Computed properties of Hf2HgN2 (P4mm)

This crystal was built from Ti2HgN2 (P4mm; itself a randomly generated crystal) by replacing Ti by Hf.

How was it computed?
The geometry is from PBE (VASP, 520 eV cutoff) under symmetry constraints. Values from the machine-learned potential PET-OMAD-S follow a separate relaxation.

Computing times, on virtual CPUs of a shared server
Method | k-points | One run
PBE (VASP) | 10×10×7 | 83 s on 1 CPU
rSCAN (VASP) | 10×10×7 | 4.9 min on 1 CPU
PET-OMAD-S | n/a | under 1 s on 1 CPU
One run is the wall time to compute the 5-atom cell from scratch, at fixed geometry with those k-points, plus any analysis of its bands, orbitals and charges, which differs between methods.

A machine-learned potential finds that this structure, once disturbed, distorts and gains at least 307 meV per atom. The density of states is a broadened average over interpolated bands, and can be 20% or more from the value at the Fermi level itself.

Where are the atoms?
data_Hf2HgN2
_symmetry_space_group_name_H-M 'P4mm'
_symmetry_Int_Tables_number 99
_cell_length_a 4.232
_cell_length_b 4.232
_cell_length_c 5.388
_cell_angle_alpha 90
_cell_angle_beta 90
_cell_angle_gamma 90
loop_
_atom_site_label
_atom_site_fract_x
_atom_site_fract_y
_atom_site_fract_z
N1 0 0 0.9209
N2 0.5 0.5 0.7664
Hf1 0 0.5 0.8757
Hg1 0.5 0.5 0.3233

What is known of its stability?
At 0 K, PET-OMAD-S finds it unstable, with imaginary vibration at the zone centre (down to 34i cm⁻¹).

What does the calculation predict?
Property | Method and value
Formation energy (eV/atom) | PBE gives −0.786, PET-OMAD-S gives −0.903
Volume per atom (Å³) | PBE gives 19.30, PET-OMAD-S gives 18.49
Density of states at E_F (states/eV per atom) | PBE gives 0.42

It has no band gap in PBE.